Relaxed surfaces of MgZnGe (P4/nmm)

Miller indices refer to the conventional cell with roughly a = 4.0 Å, c = 6.5 Å. A slab's termination, or an adsorbate's site, needn't be the most stable one. Unless it was free, the lattice is the bulk crystal's, which may come from another functional.

A (212) slab (14 Ge, 14 Mg and 14 Zn atoms), relaxed in r2SCAN+rVV10:
42
Lattice="7.7185 0 0 -2.095 8.7442 0 0 0 25.5837" pbc="T T F"
Mg 5.621 7.754 7.576
Ge 6.269 1.212 7.688
Zn 2.87 7.826 7.824
Ge 0.465 8.051 8.265
Zn 3.872 1.509 8.496
Mg 0.972 1.678 8.915
Mg 5.768 3.627 8.852
Ge 4.265 6.009 9.092
Zn 2.91 3.852 9.174
Ge 0.508 4.29 9.911
Zn 1.821 6.466 9.91
Mg 5.943 0.123 10.356
Mg -1.106 6.658 10.438
Zn 2.971 0.178 10.746
Ge 4.298 2.447 10.953
Ge 0.583 0.592 11.575
Zn 1.879 2.848 11.646
Mg 3.881 5.123 11.854
Mg 6.695 3.043 12.063
Zn 0.915 5.271 12.375
Ge 2.288 7.453 12.38
Ge 6.202 5.677 13.204
Zn -0.143 7.859 13.209
Mg 3.89 1.343 13.521
Mg 4.61 8.007 13.729
Zn 0.988 1.537 13.937
Ge 2.285 3.794 14.009
Ge 6.287 1.939 14.631
Zn -0.104 4.207 14.838
Mg 1.878 6.472 15.145
Mg 4.642 4.263 15.228
Ge 2.359 0.096 15.673
Zn -1.049 6.664 15.674
Zn -0.043 0.534 16.41
Ge 4.225 7.12 16.492
Mg 4.817 0.758 16.732
Mg 1.895 2.708 16.669
Zn 6.714 2.876 17.087
Ge 0.307 5.079 17.319
Zn 5.62 5.303 17.759
Ge 4.316 3.174 17.895
Mg 2.87 5.376 18.008

A (111) slab (10 Ge, 10 Mg and 10 Zn atoms), relaxed in r2SCAN+rVV10:
30
Lattice="5.6868 0 0 2.8434 7.1756 0 0 0 26.0653" pbc="T T F"
Ge 5.687 0.753 7.145
Mg 2.843 1.236 7.5
Zn 4.272 5.961 7.824
Zn 7.102 5.961 7.824
Mg 5.687 3.292 8.1
Ge 2.843 3.894 8.275
Ge 5.687 6.855 9.883
Mg 5.687 0.352 9.957
Zn 4.181 4.854 10.41
Zn 7.193 4.854 10.41
Mg 2.843 2.252 10.763
Ge 5.687 2.858 11.004
Ge 2.843 5.838 12.419
Mg 5.687 6.397 12.696
Zn 4.303 3.795 13.033
Zn 7.071 3.795 13.033
Mg 5.687 1.194 13.37
Ge 2.843 1.752 13.646
Ge 5.687 4.733 15.061
Mg 2.843 5.339 15.303
Zn 1.506 2.736 15.655
Zn 4.181 2.736 15.655
Mg 2.843 0.063 16.108
Ge 5.687 0.736 16.183
Ge 2.843 3.697 17.79
Mg 5.687 4.299 17.966
Zn 1.415 1.63 18.241
Zn 4.272 1.63 18.241
Mg 2.843 6.355 18.566
Ge 5.687 6.838 18.921

A (213) slab (16 Ge, 16 Mg and 16 Zn atoms), relaxed in r2SCAN+rVV10:
48
Lattice="8.7031 0 0 1.8579 8.7976 0 0 0 24.7551" pbc="T T F"
Ge 6.524 8.372 7.335
Zn 8.655 7.116 7.381
Ge 2.068 8.45 7.472
Mg 2.436 5.838 7.56
Zn 6.795 0.908 7.985
Mg 4.33 2.202 7.987
Zn 6.815 3.511 8.432
Mg 0.59 2.082 8.671
Ge 4.683 4.892 8.68
Ge 8.936 4.87 8.683
Mg 4.282 8.014 8.915
Zn 6.768 6.353 9.067
Zn 5.03 0.212 9.95
Mg 9.544 7.716 10.027
Ge 2.837 1.718 10.297
Ge 7.088 1.797 10.463
Mg 2.258 4.561 10.581
Zn 4.939 3.201 10.71
Zn 5.007 5.767 11.207
Mg 7.689 4.4 11.276
Ge 7.175 7.118 11.635
Ge 2.91 7.154 11.61
Mg 0.556 1.284 11.971
Zn 5.027 8.537 11.966
Mg 5.703 1.071 12.784
Zn 3.089 2.615 12.789
Ge 0.941 4.034 13.12
Ge 5.206 3.998 13.145
Zn 3.11 5.384 13.548
Mg 9.131 6.752 13.479
Zn 3.177 7.95 14.046
Mg 5.858 6.591 14.174
Ge 7.873 0.557 14.293
Ge 3.422 0.636 14.458
Mg 7.276 3.436 14.728
Zn 1.228 2.142 14.805
Zn 1.349 4.799 15.688
Mg 3.835 3.137 15.84
Mg 5.668 0.272 16.084
Ge 3.433 6.259 16.075
Ge 7.884 6.282 16.072
Zn 10.004 7.641 16.323
Mg 1.928 0.152 16.768
Zn 8.166 1.446 16.771
Mg 5.68 5.314 17.195
Ge 6.049 2.702 17.283
Ge 1.592 2.78 17.42
Zn 8.165 4.036 17.375

A (001) slab (4 Ge, 4 Mg and 4 Zn atoms), relaxed in r2SCAN+rVV10:
12
Lattice="4.0212 0 0 0 4.0212 0 0 0 25.4013" pbc="T T F"
Mg 3.016 3.016 7.295
Ge 1.005 1.005 7.641
Zn 3.016 1.005 9.41
Zn 1.005 3.016 9.41
Ge 3.016 3.016 11.07
Mg 1.005 1.005 11.645
Mg 3.016 3.016 13.756
Ge 1.005 1.005 14.331
Zn 3.016 1.005 15.991
Zn 1.005 3.016 15.991
Ge 3.016 3.016 17.76
Mg 1.005 1.005 18.106

A (101) slab (10 Ge, 10 Mg and 10 Zn atoms), relaxed in r2SCAN+rVV10:
30
Lattice="4.0212 0 0 0 7.7185 0 0 0 30.8571" pbc="T T F"
Mg 3.016 0.095 7.613
Zn 3.016 4.989 7.85
Ge 3.016 2.609 8.411
Ge 1.005 6.365 8.537
Zn 1.005 3.871 9.395
Mg 1.005 1.048 9.961
Mg 3.016 5.967 10.675
Zn 3.016 3.009 11.058
Ge 3.016 0.597 11.995
Ge 1.005 4.409 11.981
Zn 1.005 1.984 12.893
Mg 1.005 6.72 13.379
Mg 3.016 3.875 14
Zn 3.016 0.924 14.585
Ge 3.016 6.17 15.389
Ge 1.005 2.32 15.468
Zn 1.005 7.567 16.272
Mg 1.005 4.616 16.857
Mg 3.016 1.77 17.478
Zn 3.016 6.506 17.964
Ge 1.005 0.175 18.862
Ge 3.016 4.082 18.876
Zn 1.005 5.482 19.799
Mg 1.005 2.524 20.182
Mg 3.016 7.443 20.896
Zn 3.016 4.62 21.462
Ge 3.016 2.126 22.32
Ge 1.005 5.882 22.446
Zn 1.005 3.502 23.007
Mg 1.005 0.678 23.244

A (214) slab (18 Ge, 18 Mg and 18 Zn atoms), relaxed in r2SCAN+rVV10:
54
Lattice="8.9916 0 0 3.5967 9.7544 0 0 0 24.649" pbc="T T F"
Ge 7.707 4.126 7.005
Zn 6.944 1.787 7.329
Mg 10.297 5.022 7.502
Ge 12.301 9.749 7.662
Zn 9.498 2.394 7.845
Mg 9.826 8.872 7.92
Ge 4 5.399 8.224
Zn 3.079 3 8.34
Mg 6.704 6.28 8.439
Mg 2.168 0.319 8.843
Ge 4.832 1.204 8.766
Zn 5.781 3.624 8.872
Ge 9.387 6.705 9.506
Zn 8.429 4.221 9.593
Mg 3.296 7.812 9.565
Mg 7.723 1.405 10.047
Ge 1.376 2.618 10.34
Zn 2.335 5.022 10.266
Ge 5.885 8.024 10.73
Zn 4.864 5.596 10.8
Mg 8.52 9.226 10.913
Mg 4.06 2.747 11.197
Ge 6.67 3.866 11.424
Zn 7.634 6.289 11.411
Zn 10.298 6.968 11.982
Ge 11.264 9.314 11.957
Mg 1.389 0.667 12.172
Mg 9.401 4.167 12.477
Ge 3.122 5.274 12.692
Zn 4.088 7.62 12.667
Ge 4.12 0.967 13.225
Zn 6.753 8.299 13.238
Mg 6.73 2.087 13.452
Mg 5.866 5.362 13.736
Zn 9.522 8.992 13.849
Ge 8.501 6.564 13.919
Ge 9.414 2.215 14.309
Zn 12.052 9.566 14.383
Mg 3.067 3.428 14.602
Zn 2.361 0.613 15.056
Mg 11.09 6.776 15.084
Ge 5 7.883 15.143
Zn 5.009 1.209 15.777
Mg 8.622 4.515 15.806
Ge 5.958 3.63 15.883
Mg 7.683 8.308 16.21
Zn 7.711 1.834 16.309
Ge 10.387 9.189 16.425
Mg 4.561 5.716 16.729
Zn 1.292 2.44 16.804
Ge 2.085 4.839 16.987
Mg 4.09 9.566 17.147
Zn 3.846 3.046 17.32
Ge 3.083 0.708 17.644

A (312) slab (18 Ge, 18 Mg and 18 Zn atoms), relaxed in r2SCAN+rVV10:
54
Lattice="8.7031 0 0 1.2713 10.3183 0 0 0 24.9966" pbc="T T F"
Ge 8.959 10.255 7.179
Zn 7.861 2.344 7.351
Mg 3.533 4.651 7.798
Ge 1.322 3.229 8.236
Ge 5.748 3.299 8.28
Mg 7.019 8.855 8.313
Zn 1.061 0.675 8.407
Zn 5.982 5.807 8.503
Mg 1.523 8.336 8.654
Mg 3.626 1.827 9.275
Ge 3.786 6.82 9.336
Ge 8.159 6.641 9.41
Zn 4.064 9.354 9.406
Zn 7.891 4.097 9.516
Mg 7.085 1.106 9.801
Mg 1.764 5.215 10.413
Zn 0.987 2.314 10.701
Zn 5.93 7.41 10.716
Ge 6.211 10.016 10.665
Mg 5.197 4.446 10.932
Ge 1.973 10.034 10.915
Mg 8.585 8.478 11.624
Ge 3.153 3.026 11.922
Ge 7.515 3.068 11.95
Zn 7.727 5.634 11.86
Zn 2.858 0.465 11.973
Mg 3.26 7.811 12.065
Mg 5.443 1.592 12.932
Ge 1.188 6.335 13.047
Zn 5.846 8.938 13.023
Zn 0.976 3.769 13.136
Ge 5.55 6.376 13.074
Mg 0.118 0.924 13.372
Mg 3.506 4.957 14.065
Ge 8.002 9.687 14.082
Zn 2.773 1.993 14.28
Zn 7.716 7.088 14.296
Ge 3.764 9.705 14.332
Mg 6.939 4.188 14.583
Mg 1.618 8.296 15.196
Zn 0.812 5.306 15.481
Zn 4.639 0.049 15.59
Ge 0.544 2.761 15.586
Ge 4.917 2.583 15.661
Mg 5.077 7.576 15.722
Mg 7.18 1.066 16.343
Zn 2.721 3.595 16.494
Zn 7.642 8.728 16.59
Mg 1.684 0.548 16.684
Ge 2.955 6.103 16.717
Ge 7.381 6.173 16.761
Mg 5.17 4.752 17.199
Zn 9.545 7.059 17.646
Ge 9.718 9.466 17.818

A (211) slab (12 Ge, 12 Mg and 12 Zn atoms), relaxed in r2SCAN+rVV10:
36
Lattice="7.7185 0 0 -3.5285 7.9558 0 0 0 24.4134" pbc="T T F"
Zn 1.428 6.193 7.632
Mg 4.579 6.583 7.579
Ge -0.807 5.249 7.69
Ge 0.741 1.232 7.887
Zn 6.083 0.452 8.18
Mg 3.013 0.002 8.665
Zn -0.69 3.012 8.914
Mg 2.231 3.233 8.959
Ge 4.687 2.114 9.498
Ge 2.919 5.854 9.634
Zn 0.387 5.38 10.045
Mg 5.318 4.855 10.319
Mg 0.328 0.334 10.539
Zn 1.563 7.785 10.847
Ge 0.771 3.141 11.363
Ge -0.89 7.165 11.451
Zn 6.114 2.27 11.672
Mg 3.164 1.965 11.967
Mg 2.459 5.236 12.446
Zn -0.49 4.93 12.741
Ge 6.513 0.036 12.962
Ge 4.853 4.059 13.051
Zn 0.532 7.372 13.567
Mg -2.423 6.867 13.875
Mg 0.306 2.346 14.094
Zn 5.236 1.821 14.368
Ge 2.704 1.347 14.78
Ge 0.937 5.086 14.915
Mg 3.393 3.968 15.454
Zn -1.405 4.189 15.5
Mg 2.611 7.199 15.748
Zn -0.459 6.749 16.234
Ge 4.882 5.969 16.526
Ge 6.43 1.951 16.723
Mg 1.044 0.618 16.835
Zn 4.195 1.007 16.782

A (103) slab (12 Ge, 12 Mg and 12 Zn atoms), relaxed in r2SCAN+rVV10:
36
Lattice="4.0212 0 0 0 13.7453 0 0 0 25.89" pbc="T T F"
Ge 3.016 13.577 7.049
Mg 1.005 11.693 7.586
Zn 3.016 2.154 7.81
Zn 1.005 0.525 8.656
Mg 3.016 4.844 8.824
Ge 3.016 10.056 8.831
Ge 1.005 3.087 9.068
Mg 1.005 8.007 9.388
Zn 3.016 12.643 9.564
Zn 1.005 10.789 10.443
Mg 3.016 1.614 10.701
Ge 3.016 6.527 10.863
Ge 1.005 13.313 11.101
Zn 3.016 9.058 11.295
Mg 1.005 4.389 11.487
Mg 3.016 11.81 12.438
Zn 1.005 7.126 12.464
Ge 1.005 9.666 12.833
Ge 3.016 2.965 13.057
Zn 3.016 5.505 13.426
Mg 1.005 0.822 13.452
Mg 3.016 8.242 14.403
Zn 1.005 3.573 14.595
Ge 3.016 13.064 14.789
Ge 1.005 6.104 15.027
Mg 1.005 11.017 15.189
Zn 3.016 1.842 15.447
Zn 1.005 13.733 16.326
Mg 3.016 4.625 16.502
Ge 3.016 9.544 16.822
Ge 1.005 2.575 17.059
Mg 1.005 7.787 17.066
Zn 3.016 12.106 17.234
Zn 1.005 10.477 18.08
Mg 3.016 0.938 18.304
Ge 1.005 12.799 18.841

A (105) slab (18 Ge, 18 Mg and 18 Zn atoms), relaxed in r2SCAN+rVV10:
54
Lattice="4.0212 0 0 0 21.1578 0 0 0 26.8476" pbc="T T F"
Ge 3.016 19.914 7.19
Mg 1.005 17.975 7.371
Zn 3.016 0.937 8.334
Ge 3.016 16.145 8.316
Mg 1.005 14.1 8.526
Zn 1.005 20.352 8.864
Ge 3.016 12.232 9.375
Zn 3.016 18.566 9.493
Mg 1.005 10.163 9.63
Ge 1.005 1.666 9.702
Mg 3.016 3.465 9.811
Zn 1.005 16.64 10.017
Zn 3.016 14.676 10.54
Ge 3.016 8.36 10.582
Mg 1.005 6.267 10.86
Mg 3.016 21.073 11.046
Zn 1.005 12.718 11.085
Ge 1.005 18.996 11.122
Zn 3.016 10.775 11.662
Ge 1.005 15.14 12.107
Ge 3.016 4.62 12.23
Mg 3.016 17.267 12.165
Mg 1.005 2.47 12.332
Zn 1.005 8.829 12.307
Zn 3.016 7.072 12.958
Ge 1.005 11.246 13.243
Mg 3.016 13.369 13.201
Ge 3.016 0.781 13.604
Mg 1.005 19.816 13.646
Zn 1.005 4.955 13.89
Zn 3.016 3.198 14.541
Mg 3.016 9.557 14.516
Ge 1.005 7.407 14.618
Mg 1.005 15.918 14.682
Ge 3.016 18.045 14.741
Zn 1.005 1.252 15.186
Ge 3.016 14.189 15.725
Mg 1.005 12.111 15.802
Zn 3.016 20.467 15.763
Mg 3.016 5.76 15.987
Ge 1.005 3.668 16.265
Zn 1.005 18.509 16.308
Zn 3.016 16.545 16.83
Mg 1.005 8.562 17.036
Ge 3.016 10.361 17.146
Mg 3.016 1.864 17.218
Zn 1.005 14.618 17.354
Ge 1.005 20.953 17.472
Zn 3.016 12.833 17.984
Mg 3.016 19.085 18.321
Zn 1.005 11.09 18.514
Ge 1.005 17.04 18.532
Mg 3.016 15.21 19.477
Ge 1.005 13.271 19.658

A (104) slab (14 Ge, 14 Mg and 14 Zn atoms), relaxed in r2SCAN+rVV10:
42
Lattice="4.0212 0 0 0 17.3817 0 0 0 25.7572" pbc="T T F"
Ge 3.016 16.585 7.072
Mg 1.005 14.648 7.408
Zn 3.016 1.441 8.086
Ge 3.016 12.874 8.486
Zn 1.005 17.108 8.727
Mg 1.005 10.833 8.877
Ge 1.005 2.238 9.437
Mg 3.016 4.01 9.458
Zn 3.016 15.379 9.462
Ge 3.016 9.071 9.932
Zn 1.005 13.461 10.154
Mg 1.005 7.012 10.36
Zn 3.016 11.562 10.843
Mg 3.016 0.57 10.876
Ge 1.005 15.898 11.057
Zn 1.005 9.637 11.627
Ge 3.016 5.407 11.737
Mg 1.005 3.211 12.014
Mg 3.016 14.249 12.219
Zn 3.016 7.901 12.372
Ge 1.005 12.101 12.391
Ge 3.016 1.609 13.366
Zn 1.005 5.809 13.385
Mg 1.005 16.843 13.538
Mg 3.016 10.499 13.743
Ge 1.005 8.302 14.02
Zn 3.016 4.072 14.13
Ge 3.016 15.193 14.7
Zn 1.005 2.148 14.915
Mg 1.005 13.14 14.881
Mg 3.016 6.697 15.397
Zn 3.016 0.249 15.603
Ge 1.005 4.639 15.826
Mg 1.005 9.7 16.299
Ge 3.016 11.472 16.32
Zn 1.005 15.713 16.295
Mg 3.016 2.877 16.88
Zn 3.016 13.983 17.03
Ge 1.005 0.836 17.271
Zn 1.005 12.269 17.671
Mg 3.016 16.444 18.349
Ge 1.005 14.507 18.686

A (205) slab (20 Ge, 20 Mg and 20 Zn atoms), relaxed in r2SCAN+rVV10:
60
Lattice="4.0212 0 0 0 24.0389 0 0 0 25.8972" pbc="T T F"
Ge 3.016 0.353 7.049
Zn 3.016 2.72 7.67
Mg 1.005 22.546 7.716
Ge 3.016 10.506 8.125
Mg 3.016 5.488 8.498
Zn 1.005 1.158 8.603
Zn 3.016 12.9 8.625
Ge 1.005 3.755 8.846
Mg 1.005 8.637 8.779
Ge 3.016 20.987 9.062
Mg 3.016 15.711 9.427
Zn 1.005 11.335 9.631
Zn 3.016 23.631 9.62
Mg 1.005 18.963 9.73
Ge 1.005 13.963 9.753
Ge 3.016 7.283 10.448
Mg 3.016 2.389 10.582
Zn 1.005 21.842 10.608
Zn 3.016 9.838 10.706
Ge 1.005 0.379 11.103
Mg 1.005 5.204 11.192
Ge 3.016 17.568 11.339
Mg 3.016 12.627 11.523
Zn 3.016 20.145 11.573
Zn 1.005 8.052 11.963
Mg 1.005 15.438 12.088
Ge 1.005 10.607 12.196
Mg 3.016 23.001 12.528
Ge 3.016 3.897 12.844
Zn 1.005 18.316 12.838
Zn 3.016 6.467 13.059
Ge 1.005 20.885 13.053
Mg 1.005 1.782 13.369
Ge 3.016 14.176 13.701
Mg 3.016 9.345 13.81
Zn 3.016 16.73 13.934
Zn 1.005 4.637 14.324
Mg 1.005 12.156 14.374
Ge 1.005 7.215 14.558
Mg 3.016 19.578 14.705
Ge 3.016 0.365 14.794
Zn 1.005 14.944 15.191
Zn 3.016 2.941 15.289
Mg 1.005 22.394 15.315
Ge 1.005 17.499 15.449
Ge 3.016 10.82 16.145
Mg 3.016 5.82 16.167
Zn 1.005 1.152 16.278
Zn 3.016 13.448 16.266
Mg 1.005 9.072 16.47
Ge 1.005 3.796 16.835
Mg 3.016 16.146 17.118
Ge 3.016 21.028 17.051
Zn 1.005 11.883 17.272
Zn 3.016 23.625 17.294
Mg 1.005 19.295 17.399
Ge 1.005 14.277 17.772
Mg 3.016 2.237 18.181
Zn 1.005 22.063 18.227
Ge 1.005 0.391 18.848
